Relaxed surfaces of NbO5N (C2/c)

Miller indices refer to the conventional cell with roughly a = 3.9 Å, b = 23.1 Å, c = 3.8 Å, beta = 91.0°. A slab's termination, or an adsorbate's site, needn't be the most stable one. Unless it was free, the lattice is the bulk crystal's, which may come from another functional.

A (021) slab (6 N, 6 Nb and 30 O atoms), relaxed in r2SCAN+rVV10 with the first 14 atoms held:
42
Lattice="3.8666 0 0 -1.6579 12.3434 0 0 0 24.6548" pbc="T T F"
O 1.314 7.478 11.14
O 0.623 4.821 11.362
O 1.176 2.693 11.61
O 0.761 11.564 11.555
O -0.62 9.394 11.789
Nb 1.314 9.453 11.809
N 1.176 3.824 11.993
N 1.314 11.973 12.662
Nb 1.176 6.344 12.846
O -0.757 6.402 12.866
O 2.971 0.76 13.045
O 1.728 4.233 13.1
O 1.866 10.976 13.293
O 1.176 8.318 13.515
O 3.142 0.091 7.067
O 1.38 6.337 7.289
O 1.617 4.159 7.408
O 1.489 8.797 7.457
O -0.492 10.724 7.845
N 1.552 5.223 7.924
N 3.405 0.784 8.136
O -0.199 1.941 8.11
Nb 1.299 10.537 8.075
Nb 1.57 7.605 9.04
O -0.488 7.484 9.09
O 3.346 0.074 9.209
O 1.653 5.43 9.192
O 1.385 9.61 9.79
O 1.104 6.187 14.864
O 0.802 3.379 15.446
O 0.836 10.367 15.463
Nb 0.92 8.191 15.614
O -0.889 8.313 15.564
O 0.479 1.513 16.545
N 0.743 2.669 16.518
Nb 1.191 5.26 16.58
N 0.937 10.574 16.731
O 2.981 5.073 16.809
O 1 7 17.197
O 0.873 11.638 17.247
O 1.11 9.46 17.366
O 1.005 3.362 17.588

A (001) slab (6 N, 6 Nb and 30 O atoms), relaxed in r2SCAN+rVV10 with the first 16 atoms held:
42
Lattice="3.8666 0 0 1.9333 11.6912 0 0 0 26.5132" pbc="T T F"
O 4.075 3.224 11.205
O 4.765 8.467 11.349
O 3.385 0.779 12.267
O 1.451 6.531 12.267
N 1.451 7.725 12.267
O 3.385 10.447 12.267
Nb 5.318 10.385 12.267
O 2.004 8.467 13.184
O 2.694 3.224 13.329
O 1.314 1.244 14.246
Nb 3.247 1.306 14.246
N 3.247 3.966 14.246
O 3.247 5.16 14.246
O 5.18 10.912 14.246
O 3.799 3.224 15.164
O 4.49 8.467 15.309
O 1.648 9.156 6.775
O 2.184 7.064 7.123
N 1.911 8.14 7.544
O 3.537 10.496 8.089
O 3.585 0.757 8.371
Nb 5.327 10.597 8.373
O 1.842 8.437 8.794
O 3.284 3.163 9.228
N 3.647 3.931 10.21
O 3.595 5.112 10.192
O 1.629 1.232 10.302
Nb 3.702 1.312 10.267
O 5.417 10.852 10.3
O 3.148 0.84 16.213
Nb 4.863 10.38 16.246
O 3.07 10.459 16.211
O 1.103 6.579 16.321
N 4.918 7.761 16.304
O 1.415 8.528 17.285
O 2.856 3.255 17.72
Nb 3.238 1.094 18.14
O 4.98 10.934 18.142
O 1.162 1.195 18.424
N 2.787 3.551 18.97
O 2.514 4.627 19.39
O 3.05 2.535 19.738

A (021) slab (6 N, 6 Nb and 30 O atoms), relaxed in r2SCAN+rVV10 with the first 26 atoms held:
42
Lattice="3.8666 0 0 -1.6579 12.3434 0 0 0 27.9618" pbc="T T F"
O 0.623 4.821 11.14
O 0.761 11.564 11.334
O 1.176 2.693 11.388
O -0.62 9.394 11.567
Nb 1.314 9.453 11.587
N 1.176 3.824 11.771
N 1.314 11.973 12.441
Nb 1.176 6.344 12.624
O -0.757 6.402 12.644
O 2.971 0.76 12.824
O 1.728 4.233 12.878
O 1.866 10.976 13.072
O 1.176 8.318 13.293
O 1.038 6.208 14.669
O 0.348 3.551 14.89
O 0.9 1.423 15.138
O 0.486 10.294 15.084
O -0.895 8.124 15.318
Nb 1.038 8.183 15.337
N 0.9 2.554 15.521
N 1.038 10.703 16.191
Nb 0.9 5.074 16.374
O 2.834 5.132 16.394
O 1.453 2.963 16.628
O 1.038 11.834 16.574
O 1.591 9.706 16.822
O 1.918 4.909 6.652
O 1.367 6.994 7.018
N 1.634 5.781 7.405
O 1.557 5.645 8.683
O -0.613 7.82 8.7
Nb 1.178 7.818 9.002
O 1.353 9.567 9.618
O 1.244 7.411 10.907
O 0.971 7.116 17.054
O 0.861 4.96 18.344
Nb 1.036 6.708 18.96
O 2.827 6.707 19.262
O 0.657 8.882 19.278
N 0.58 8.746 20.556
O 0.847 7.533 20.944
O 0.296 9.618 21.309
